Relaxed structures from a DFT study of the asymmetric 21.8° grain boundary (1 -5 3)/(1 -17 5) (Σ21) in CsCl-type NiAl

They can include metastable forms and reference structures, such as a clean host or a free molecule. Learned potentials proposed many of the starting structures, and made any amorphous part.

A form of the boundary (191 Al and 191 Ni atoms), relaxed in r2SCAN:
382
Lattice="10.7152 0 0.0058 5.3576 13.584 -0.0023 0.2415 -2.2583 31.5251" pbc="T T T"
Ni 2.679 6.792 0
Ni 8.016 2.213 0.174
Al 10.332 10.447 0.185
Ni 1.952 0.468 0.284
Al 10.34 1.335 0.283
Al 4.979 5.857 0.299
Ni 12.611 9.512 0.532
Ni 7.28 4.912 0.586
Al 9.577 13.146 0.667
Ni 11.912 3.179 0.824
Al 9.578 4.018 0.787
Al 4.184 8.596 0.798
Ni 6.515 7.692 0.968
Ni 11.837 12.245 1.04
Al 3.47 2.248 1.167
Al 8.806 6.775 1.179
Al 14.122 11.323 1.312
Ni 11.128 5.867 1.359
Ni 5.756 10.455 1.387
Ni 5.722 1.339 1.521
Al 8.053 9.56 1.572
Al 2.702 4.952 1.678
Al 8.007 0.446 1.899
Ni 10.333 8.624 1.862
Ni 4.984 4.003 2.042
Al 7.301 12.291 1.999
Ni 15.631 13.177 2.022
Al 12.619 7.692 2.171
Al 7.276 3.086 2.367
Ni 9.591 11.385 2.394
Al 1.227 1.377 2.496
Ni 4.191 6.747 2.481
Ni 9.545 2.166 2.65
Al 6.51 5.844 2.675
Al 11.854 10.429 2.676
Ni 3.529 0.437 2.89
Ni 8.818 4.867 2.946
Ni 14.094 9.533 3.018
Al 11.149 4.024 3.063
Al 5.717 8.634 3.058
Ni 8.039 7.772 3.269
Al 11.126 13.145 3.253
Ni 2.778 3.142 3.372
Al 10.329 6.77 3.505
Ni 7.258 10.545 3.648
Al 4.922 11.358 3.556
Ni 13.371 12.241 3.573
Al 5.023 2.205 3.808
Ni 12.617 5.885 3.843
Al 9.546 9.588 4.044
Ni 6.576 13.17 4.078
Al 4.203 4.985 4.225
Ni 7.336 1.252 4.261
Ni 11.788 8.612 4.334
Ni 6.473 4.012 4.51
Ni 11.271 2.172 4.607
Al 3.359 7.689 4.626
Ni 5.741 6.836 4.746
Al 8.838 12.176 4.67
Al 9.659 0.351 4.803
Ni 11.168 11.275 4.8
Al 2.76 1.312 5.023
Al 8.802 3.119 4.953
Al 7.999 5.935 4.956
Ni 10.417 4.994 5.149
Ni 4.926 9.526 5.125
Al 7.258 8.821 5.336
Al 13.436 10.396 5.323
Ni 5.017 0.287 5.486
Al 1.906 4.08 5.494
Ni 9.489 7.721 5.539
Al 6.374 11.457 5.709
Al 12.62 12.871 5.938
Ni 4.127 3.284 6.006
Al 11.813 6.813 6
Al 6.285 2.214 6.368
Ni 1.062 0.212 6.467
Ni 3.357 5.963 6.476
Al 11.058 9.387 6.493
Al 5.806 5.119 6.585
Ni 10.413 2.713 6.728
Al 4.901 7.744 6.751
Ni 8.77 4.973 6.933
Ni 14.955 12.25 6.883
Ni 8.338 1.173 6.989
Ni 7.347 7.224 7.027
Ni 13.358 8.518 6.978
Ni 10.176 11.5 7.027
Al 3.421 -0.181 7.268
Ni 6.094 9.752 7.303
Al 2.017 2.259 7.433
Al 11.139 4.751 7.631
Ni 12.677 10.91 7.679
Al 9.688 7.118 7.813
Al 8.381 9.624 7.758
Ni 5.954 -0.091 7.887
Ni 4.409 1.996 8.16
Al 6.521 11.99 8.184
Al 10.379 0.807 8.252
Ni 2.823 4.365 8.289
Al 8.86 3.183 8.452
Ni 12.036 6.851 8.498
Al 7.381 5.583 8.742
Al 14.947 10.419 8.654
Ni 10.488 9.354 8.817
Al 13.508 12.93 8.817
Al 6.049 8.036 8.957
Ni 1.985 0.492 9.104
Al 6.682 1.772 9.122
Al 3.656 6.586 9.145
Ni 8.801 11.679 9.061
Al 5.131 4.128 9.184
Ni 11.222 2.927 9.302
Al 12.802 8.996 9.445
Ni 9.707 5.327 9.511
Al 11.202 11.509 9.571
Ni 8.273 7.751 9.661
Ni 6.589 10.19 9.804
Al 4.353 0.24 9.872
Al 2.846 2.643 10.045
Ni 15.707 12.593 9.951
Ni 8.899 1.383 10.127
Al 12.063 5.067 10.211
Ni 7.381 3.786 10.342
Al 10.559 7.484 10.422
Ni 5.811 6.209 10.486
Ni 4.346 8.672 10.545
Al 8.926 9.879 10.636
Ni 13.504 11.094 10.562
Ni 6.641 -0.08 10.769
Al 7.342 12.313 10.833
Ni 5.114 2.348 10.946
Al 11.201 1.118 10.97
Ni 3.618 4.779 11.04
Al 9.693 3.508 11.149
Ni 12.869 7.185 11.164
Al 8.156 5.939 11.335
Ni 11.28 9.652 11.375
Al 6.65 8.357 11.508
Al 5.055 10.779 11.6
Ni 9.725 12.03 11.583
Ni 2.831 0.857 11.748
Al 8.884 -0.411 11.775
Ni 12.029 3.266 11.919
Al 7.376 1.991 11.952
Al 5.845 4.417 12.112
Ni 10.49 5.658 12.103
Al 4.329 6.863 12.241
Ni 8.973 8.058 12.303
Al 13.523 9.293 12.33
Ni 7.376 10.491 12.47
Al 12.003 11.706 12.481
Ni 0.468 -0.683 12.671
Al 5.109 0.536 12.658
Ni 9.671 1.699 12.843
Al 3.587 2.957 12.81
Al 12.794 5.375 12.945
Ni 8.141 4.104 12.995
Al 11.28 7.789 13.097
Ni 6.602 6.532 13.159
Ni 5.074 8.972 13.309
Al 9.719 10.202 13.288
Al 2.817 -0.963 13.469
Ni 14.264 11.374 13.474
Ni 7.371 0.197 13.629
Al 1.289 1.447 13.639
Ni 5.848 2.619 13.794
Al 10.475 3.845 13.809
Ni 4.329 5.044 13.935
Al 8.936 6.252 13.988
Ni 13.525 7.471 14.052
Al 7.405 8.671 14.157
Ni 12.005 9.891 14.172
Al 5.858 11.085 14.331
Ni 10.469 12.309 14.332
Al 9.673 -0.093 14.518
Ni 3.584 1.146 14.511
Al 8.14 2.317 14.687
Ni 2.066 3.566 14.653
Ni 11.256 5.976 14.789
Al 6.614 4.735 14.851
Al 5.086 7.153 15.003
Ni 9.733 8.387 14.961
Ni 8.189 10.807 15.144
Al 14.272 9.566 15.152
Ni 1.29 -0.364 15.321
Al 12.737 11.982 15.311
Al 5.852 0.814 15.478
Ni 10.467 2.041 15.504
Al 4.329 3.235 15.629
Ni 8.937 4.449 15.672
Al 2.808 5.657 15.762
Ni 7.394 6.864 15.852
Al 12.003 8.079 15.895
Ni 5.865 9.273 16.02
Al 10.48 10.5 16.046
Al 3.594 -0.668 16.213
Ni 15.041 11.678 16.203
Ni 8.142 0.507 16.38
Al 2.059 1.748 16.372
Al 11.245 4.161 16.521
Ni 6.599 2.927 16.563
Ni 5.076 5.338 16.735
Al 9.717 6.579 16.673
Al 8.191 8.997 16.837
Ni 14.265 7.748 16.871
Ni 12.747 10.168 17.013
Al 6.658 11.407 17.007
Ni 5.863 -0.996 17.192
Al 10.473 0.229 17.193
Ni 4.326 1.423 17.352
Al 8.926 2.642 17.367
Ni 2.806 3.843 17.472
Al 7.396 5.061 17.536
Ni 12.003 6.269 17.589
Al 5.857 7.468 17.715
Ni 10.483 8.695 17.73
Al 15.043 9.866 17.885
Ni 8.96 11.117 17.895
Ni 2.067 -0.06 18.05
Al 13.514 12.277 18.055
Al 6.613 1.112 18.236
Ni 11.257 2.342 18.215
Al 5.051 3.525 18.428
Ni 9.729 4.782 18.365
Ni 8.19 7.21 18.529
Al 3.537 5.939 18.579
Al 12.744 8.356 18.714
Ni 6.661 9.614 18.682
Al 11.222 10.778 18.866
Ni 15.863 11.997 18.853
Al 4.329 -0.392 19.043
Ni 8.955 0.822 19.054
Al 2.808 2.021 19.194
Ni 7.358 3.256 19.221
Al 12.002 4.45 19.283
Ni 5.841 5.655 19.421
Al 10.486 6.897 19.412
Ni 4.302 8.048 19.605
Al 8.955 9.323 19.572
Al 7.447 11.725 19.749
Ni 13.5 10.457 19.777
Ni 6.606 -0.716 19.941
Al 11.276 0.534 19.924
Al 9.682 2.957 20.016
Ni 5.052 1.662 20.15
Al 8.175 5.374 20.189
Ni 3.462 4.129 20.36
Al 6.639 7.806 20.375
Ni 12.713 6.535 20.484
Ni 11.217 8.966 20.578
Al 5.13 10.196 20.554
Al 8.989 -0.999 20.691
Ni 9.69 11.394 20.755
Al 7.405 1.435 20.888
Ni 2.827 0.22 20.962
Ni 11.985 2.642 20.979
Ni 10.521 5.105 21.038
Al 5.772 3.83 21.102
Ni 8.95 7.527 21.182
Al 4.269 6.247 21.313
Ni 7.432 9.931 21.397
Al 13.485 8.671 21.479
Ni 0.624 -1.28 21.573
Ni 9.742 1.124 21.72
Al 11.978 11.074 21.652
Ni 8.058 3.563 21.863
Al 5.129 -0.195 21.953
Ni 6.625 5.987 22.013
Al 3.529 2.318 22.079
Ni 5.11 8.387 22.222
Al 11.2 7.186 22.34
Al 12.675 4.728 22.379
Al 9.649 9.542 22.402
Ni 14.346 10.822 22.42
Ni 7.53 -0.365 22.463
Al 10.282 3.278 22.567
Al 2.823 -1.616 22.707
Ni 5.843 1.96 22.707
Al 8.95 5.73 22.783
Al 1.384 0.895 22.87
Ni 4.295 4.463 23.026
Al 7.471 8.131 23.073
Ni 13.509 6.948 23.235
Al 9.811 -0.677 23.34
Al 5.953 10.507 23.272
Ni 11.922 9.318 23.364
Ni 10.377 11.404 23.637
Al 6.643 4.196 23.711
Ni 3.654 0.403 23.845
Al 7.95 1.689 23.766
Al 5.193 6.563 23.893
Al 14.314 9.055 24.091
Ni 10.238 1.562 24.221
Al 12.91 11.494 24.256
Ni 6.156 -0.186 24.497
Ni 2.973 2.796 24.546
Ni 8.984 4.089 24.497
Ni 7.993 10.141 24.535
Ni 1.376 -0.936 24.641
Ni 7.562 6.341 24.591
Al 11.43 3.57 24.773
Ni 5.918 8.601 24.796
Al 10.525 6.195 24.939
Al 5.274 1.927 25.031
Ni 12.975 5.351 25.048
Ni 15.27 11.102 25.057
Al 10.046 9.1 25.156
Al 4.518 4.501 25.524
Ni 12.204 8.03 25.518
Al 3.711 -1.557 25.586
Al 9.957 -0.143 25.815
Ni 6.842 3.593 25.985
Al 14.426 7.233 26.03
Ni 11.315 11.027 26.038
Al 2.895 0.918 26.201
Al 9.073 2.492 26.188
Ni 11.406 1.788 26.399
Ni 5.914 6.32 26.375
Al 13.571 10.002 26.501
Al 8.332 5.379 26.568
Al 7.529 8.195 26.571
Ni 5.163 0.039 26.724
Al 6.672 10.963 26.721
Ni 10.59 4.478 26.779
Al 7.493 -0.862 26.854
Al 12.972 3.625 26.898
Ni 5.06 9.142 26.917
Ni 9.858 7.301 27.014
Ni 4.543 2.701 27.19
Al 12.129 6.329 27.299
Ni 8.995 10.062 27.264
Ni 9.755 -1.856 27.446
Al 6.786 1.726 27.48
Ni 3.714 5.428 27.681
Al 11.308 9.109 27.716
Ni 9.073 0.768 27.876
Ni 2.96 -0.928 27.951
Al 11.41 -0.045 27.968
Al 6.002 4.544 28.019
Ni 13.553 8.172 28.152
Al 5.205 -1.831 28.271
Ni 8.292 3.541 28.255
Ni 2.238 1.78 28.506
Al 10.614 2.68 28.466
Al 5.182 7.29 28.461
Ni 7.513 6.446 28.578
Ni 12.802 10.877 28.634
Al 4.477 0.885 28.848
Al 9.821 5.47 28.849
Ni 6.786 9.148 28.875
Ni 12.141 4.566 29.043
Al 15.104 9.936 29.028
Ni 6.74 -0.071 29.131
Al 9.055 8.228 29.157
Al 3.712 3.622 29.353
Ni 0.7 -1.864 29.503
Al 9.03 -0.978 29.525
Ni 11.347 7.31 29.482
Al 8.325 10.868 29.625
Ni 5.998 2.69 29.662
Al 13.629 6.361 29.846
Al 8.278 1.753 29.952
Ni 10.609 9.975 30.003
Ni 10.576 0.858 30.137
Al 2.209 -0.01 30.212
Ni 5.203 5.446 30.165
Al 7.525 4.539 30.346
Al 12.861 9.066 30.357
Ni 4.494 -0.931 30.484
Ni 9.817 3.622 30.556
Al 12.147 2.717 30.726
Al 6.753 7.295 30.737
Ni 4.419 8.135 30.7
Al 6.755 -1.832 30.857
Ni 9.052 6.402 30.938
Ni 3.721 1.802 30.992
Al 11.352 5.457 31.225
Al 5.991 9.979 31.241
Ni 14.379 10.846 31.24
Al 5.999 0.867 31.339
Ni 8.315 9.101 31.35

A form of the boundary (191 Al and 191 Ni atoms), relaxed in r2SCAN:
382
Lattice="10.7152 0 0.0083 5.3576 13.584 0.0029 0.3928 -2.7933 31.4706" pbc="T T T"
Ni 2.679 6.792 0
Ni 8.013 2.23 0.174
Al 10.339 10.426 0.197
Ni 1.968 0.47 0.286
Al 10.342 1.346 0.255
Al 4.977 5.86 0.286
Ni 7.275 4.931 0.576
Ni 12.625 9.485 0.569
Al 9.586 13.146 0.643
Ni 11.907 3.215 0.829
Al 9.576 4.043 0.771
Al 4.192 8.572 0.8
Ni 6.522 7.689 0.972
Al 3.475 2.287 1.131
Ni 11.837 12.232 1.072
Al 8.818 6.781 1.186
Al 14.117 11.303 1.31
Ni 11.13 5.872 1.396
Ni 5.741 10.431 1.405
Ni 5.709 1.355 1.526
Al 8.063 9.553 1.582
Al 2.709 4.96 1.687
Al 7.994 0.438 1.889
Ni 10.351 8.612 1.909
Al 7.309 12.263 1.977
Ni 15.628 13.161 1.966
Ni 4.998 4.02 2.057
Al 12.623 7.674 2.212
Al 7.277 3.097 2.342
Al 1.221 1.388 2.435
Ni 9.59 11.394 2.373
Ni 9.561 2.175 2.53
Ni 4.207 6.742 2.497
Al 6.517 5.86 2.683
Al 11.838 10.426 2.73
Ni 3.489 0.483 2.804
Ni 8.821 4.889 2.947
Ni 14.104 9.522 3.025
Al 11.128 4.043 3.099
Al 5.721 8.627 3.086
Ni 8.048 7.77 3.275
Al 11.098 13.164 3.267
Ni 2.768 3.125 3.364
Ni 13.34 12.209 3.547
Al 10.328 6.768 3.577
Al 4.919 11.353 3.564
Ni 7.281 10.536 3.67
Al 5.032 2.229 3.797
Ni 12.615 5.836 3.887
Ni 6.565 13.184 3.987
Al 9.54 9.618 4.057
Ni 7.317 1.229 4.219
Al 4.201 4.957 4.235
Ni 11.784 8.619 4.39
Ni 11.27 2.13 4.529
Ni 6.536 4.046 4.487
Al 9.63 0.319 4.59
Al 3.349 7.673 4.641
Al 8.829 12.333 4.58
Al 8.899 3.016 4.768
Ni 5.72 6.83 4.777
Ni 11.099 11.353 4.942
Al 2.759 1.256 5.04
Al 8.043 5.961 4.974
Ni 4.935 9.549 5.169
Ni 10.324 4.965 5.296
Al 13.409 10.37 5.307
Al 7.254 8.75 5.356
Ni 5.099 0.43 5.542
Al 1.897 3.989 5.511
Ni 9.468 7.79 5.62
Al 6.434 11.506 5.678
Al 12.727 12.915 5.903
Ni 4.143 3.17 5.975
Al 11.776 6.772 6.021
Ni 8.692 10.625 6.214
Ni 0.76 0.249 6.299
Al 6.458 2.349 6.366
Ni 3.327 5.918 6.465
Al 10.963 9.457 6.522
Ni 8.144 4.303 6.637
Al 5.701 5.078 6.595
Ni 10.479 2.603 6.682
Al 4.84 7.768 6.793
Ni 14.967 12.045 6.823
Ni 8.49 1.134 6.89
Ni 13.242 8.453 6.94
Ni 3.102 -0.321 6.983
Ni 7.291 7.002 7.01
Al 10.499 12.129 7.204
Ni 6.241 9.701 7.29
Al 2.074 2.023 7.428
Ni 12.675 10.805 7.65
Al 11.218 4.545 7.655
Al 9.648 6.663 7.706
Al 8.405 9.046 7.931
Ni 4.508 1.712 8.011
Al 6.669 11.922 8.119
Ni 2.92 4.182 8.214
Al 10.413 0.637 8.284
Al 8.944 2.994 8.474
Ni 12.077 6.629 8.5
Al 15.021 10.223 8.568
Al 7.461 5.291 8.705
Ni 10.627 8.983 8.825
Al 13.544 12.714 8.775
Al 6.131 7.821 8.941
Ni 8.94 11.291 8.852
Al 6.71 1.433 8.976
Al 5.196 3.812 9.146
Al 3.738 6.347 9.117
Ni 1.992 0.351 9.164
Ni 11.28 2.738 9.3
Al 12.919 8.76 9.429
Ni 9.819 5.064 9.562
Al 4.37 -0.073 9.678
Ni 8.348 7.35 9.675
Al 11.309 11.166 9.676
Ni 6.671 10.011 9.756
Ni 15.794 12.358 9.903
Al 2.935 2.419 9.992
Ni 8.879 1.121 10.09
Al 12.171 4.832 10.202
Ni 7.427 3.498 10.319
Ni 5.903 5.934 10.441
Al 10.636 7.192 10.43
Ni 4.437 8.435 10.499
Ni 13.624 10.856 10.535
Al 9.016 9.592 10.584
Al 7.459 12.075 10.75
Ni 6.689 -0.329 10.767
Ni 5.187 2.019 10.849
Al 11.24 0.884 10.959
Ni 3.715 4.53 11.006
Ni 12.961 6.945 11.146
Al 9.743 3.232 11.153
Al 8.224 5.626 11.346
Ni 11.371 9.347 11.388
Al 6.736 8.108 11.47
Ni 9.796 11.784 11.512
Al 5.151 10.536 11.567
Al 8.957 -0.667 11.744
Ni 2.913 0.608 11.696
Al 7.425 1.73 11.941
Ni 12.109 3.019 11.893
Al 5.914 4.139 12.082
Ni 10.581 5.379 12.125
Al 4.425 6.607 12.202
Ni 9.045 7.778 12.28
Al 13.619 9.039 12.304
Ni 7.474 10.256 12.406
Al 12.076 11.439 12.455
Ni 0.551 -0.935 12.631
Al 5.17 0.274 12.624
Ni 9.731 1.424 12.826
Al 3.675 2.693 12.764
Al 12.891 5.114 12.922
Ni 8.203 3.822 12.997
Ni 6.686 6.28 13.141
Al 11.364 7.517 13.087
Al 9.794 9.946 13.247
Ni 5.158 8.714 13.273
Ni 14.345 11.113 13.437
Al 8.255 12.37 13.423
Ni 7.436 -0.074 13.595
Al 1.369 1.187 13.605
Ni 5.919 2.361 13.788
Al 10.55 3.565 13.797
Ni 4.416 4.78 13.916
Al 9.013 5.981 13.973
Ni 13.616 7.206 14.016
Al 7.484 8.427 14.119
Ni 12.082 9.629 14.139
Al 5.945 10.831 14.29
Ni 10.548 12.051 14.316
Al 9.749 -0.365 14.494
Ni 3.663 0.889 14.477
Ni 2.145 3.298 14.62
Al 8.213 2.037 14.676
Al 6.689 4.475 14.832
Ni 11.34 5.702 14.761
Ni 9.806 8.125 14.921
Al 5.166 6.899 14.974
Al 14.352 9.304 15.121
Ni 8.274 10.56 15.105
Ni 1.369 -0.62 15.293
Al 12.82 11.713 15.284
Al 5.929 0.552 15.457
Ni 10.548 1.761 15.486
Al 4.403 2.974 15.61
Ni 9.011 4.17 15.649
Al 2.887 5.394 15.735
Ni 7.479 6.618 15.821
Al 12.087 7.814 15.86
Ni 5.942 9.027 15.984
Al 10.56 10.235 16.013
Al 3.67 -0.925 16.186
Ni 15.121 11.407 16.177
Al 2.138 1.484 16.349
Ni 8.216 0.227 16.365
Ni 6.683 2.663 16.549
Al 11.324 3.889 16.496
Al 9.801 6.312 16.638
Ni 5.15 5.086 16.709
Al 8.277 8.751 16.794
Ni 14.345 7.49 16.85
Ni 12.827 9.898 16.993
Al 6.741 11.153 16.976
Ni 5.942 -1.263 17.154
Al 10.545 -0.043 17.18
Ni 4.408 1.159 17.331
Al 9.006 2.36 17.351
Ni 2.874 3.582 17.454
Al 7.476 4.807 17.497
Ni 12.074 6.007 17.554
Al 5.94 7.223 17.673
Ni 10.571 8.427 17.682
Al 15.121 9.601 17.865
Ni 9.054 10.861 17.875
Al 8.235 -1.582 18.047
Ni 2.145 -0.325 18.033
Al 6.696 0.842 18.223
Ni 11.332 2.074 18.197
Ni 9.803 4.508 18.329
Al 5.126 3.27 18.383
Al 3.598 5.674 18.548
Ni 8.286 6.966 18.473
Ni 6.759 9.364 18.644
Al 12.815 8.094 18.706
Al 11.32 10.514 18.846
Ni 15.939 11.723 18.839
Al 4.414 -0.651 19.015
Ni 9.016 0.532 19.064
Al 2.871 1.749 19.166
Ni 7.445 3.009 19.19
Al 12.065 4.181 19.268
Ni 5.909 5.409 19.345
Al 10.576 6.648 19.388
Al 9.065 9.058 19.529
Ni 4.381 7.769 19.577
Al 7.533 11.455 19.726
Ni 13.577 10.18 19.774
Al 11.338 0.252 19.903
Ni 6.694 -0.997 19.958
Al 9.754 2.68 20
Ni 5.119 1.441 20.082
Al 8.266 5.162 20.124
Ni 3.529 3.843 20.324
Al 6.747 7.556 20.317
Ni 12.775 6.258 20.464
Al 5.25 9.903 20.511
Ni 11.302 8.769 20.621
Al 9.031 -1.287 20.72
Ni 9.801 11.117 20.703
Ni 2.866 -0.068 20.935
Al 7.474 1.196 20.886
Ni 12.053 2.353 20.971
Al 5.854 3.596 21.04
Ni 10.587 4.854 21.029
Ni 9.063 7.29 21.151
Al 4.318 5.956 21.268
Ni 7.611 9.666 21.38
Al 13.554 8.369 21.478
Ni 0.696 -1.571 21.567
Ni 9.819 0.777 21.714
Al 5.181 -0.378 21.794
Ni 8.142 3.437 21.795
Al 12.12 10.861 21.792
Ni 6.671 5.724 21.908
Al 3.571 2.028 22.041
Ni 5.21 8.05 22.17
Al 11.294 6.976 22.324
Ni 14.498 10.437 22.306
Al 12.752 4.441 22.353
Al 10.358 2.967 22.529
Al 9.78 9.355 22.494
Ni 7.55 -0.503 22.618
Ni 5.863 1.805 22.645
Al 2.946 -1.926 22.695
Al 9.028 5.496 22.765
Al 1.469 0.565 22.902
Ni 4.413 4.158 22.97
Al 7.546 7.794 22.996
Al 6.077 10.151 23.186
Ni 13.57 6.606 23.256
Al 9.821 -1.134 23.351
Al 8.085 1.742 23.539
Ni 11.982 9.076 23.459
Ni 3.814 -0.017 23.82
Al 6.842 4.124 23.764
Al 5.272 6.243 23.815
Al 14.415 8.765 24.042
Ni 10.249 1.086 24.18
Al 5.991 -1.342 24.266
Ni 3.248 2.335 24.53
Ni 9.199 3.786 24.46
Ni 13.388 11.109 24.487
Ni 1.523 -1.257 24.647
Ni 8 9.654 24.58
Al 11.65 3.02 24.677
Ni 8.346 6.485 24.833
Ni 6.011 8.184 24.788
Al 5.526 1.331 24.948
Al 10.789 5.71 24.875
Ni 13.163 4.87 25.005
Al 10.032 8.439 25.104
Ni 15.73 10.539 25.171
Ni 7.798 0.163 25.256
Al 4.714 4.016 25.449
Ni 12.346 7.617 25.495
Al 3.763 -2.128 25.567
Al 10.056 -0.718 25.792
Ni 7.022 2.998 25.85
Ni 11.391 10.358 25.928
Al 14.593 6.799 25.959
Al 9.236 2.038 26.114
Al 3.081 0.418 26.163
Ni 6.166 5.823 26.174
Ni 11.555 1.238 26.301
Al 13.731 9.531 26.43
Ni 5.391 -0.565 26.528
Al 8.447 4.827 26.496
Ni 10.77 3.958 26.693
Al 7.591 7.772 26.702
Al 13.141 3.115 26.829
Al 7.661 -1.545 26.89
Ni 5.22 8.657 26.941
Al 6.859 10.469 26.88
Ni 9.954 6.741 26.983
Ni 4.706 2.168 27.08
Al 12.289 5.831 27.235
Ni 9.172 9.558 27.251
Al 6.95 1.17 27.413
Ni 9.925 -2.396 27.483
Ni 3.875 4.952 27.583
Al 11.457 8.559 27.673
Ni 9.209 0.252 27.8
Ni 3.15 -1.421 27.923
Al 11.571 -0.566 27.906
Al 6.162 4.02 27.893
Ni 13.722 7.663 28.106
Al 5.392 -2.376 28.203
Ni 8.442 3.018 28.195
Ni 2.386 1.266 28.445
Al 10.768 2.16 28.384
Al 5.361 6.745 28.371
Ni 7.669 5.899 28.523
Al 4.652 0.362 28.74
Ni 13.001 10.305 28.666
Al 9.973 4.928 28.787
Ni 6.929 8.613 28.94
Ni 12.283 4.045 28.973
Al 15.269 9.4 29.035
Ni 6.9 -0.606 29.097
Al 9.213 7.69 29.128
Al 3.867 3.114 29.258
Ni 11.492 6.767 29.413
Ni 0.862 -2.373 29.504
Al 9.181 -1.475 29.493
Ni 6.139 2.176 29.561
Al 8.496 10.349 29.581
Al 13.781 5.828 29.783
Al 8.427 1.235 29.888
Ni 10.781 9.433 29.944
Ni 10.749 0.357 30.065
Ni 5.359 4.916 30.074
Al 2.373 -0.516 30.16
Al 7.672 4.007 30.284
Al 13.015 8.5 30.339
Ni 4.653 -1.444 30.398
Ni 9.968 3.099 30.498
Ni 4.583 7.572 30.641
Al 12.298 2.216 30.67
Al 6.914 6.745 30.699
Al 6.904 -2.358 30.827
Ni 3.865 1.302 30.901
Ni 9.214 5.856 30.894
Al 11.512 4.928 31.184
Al 6.148 9.442 31.215
Ni 14.521 10.317 31.184
Al 6.15 0.361 31.273
Ni 8.477 8.558 31.296
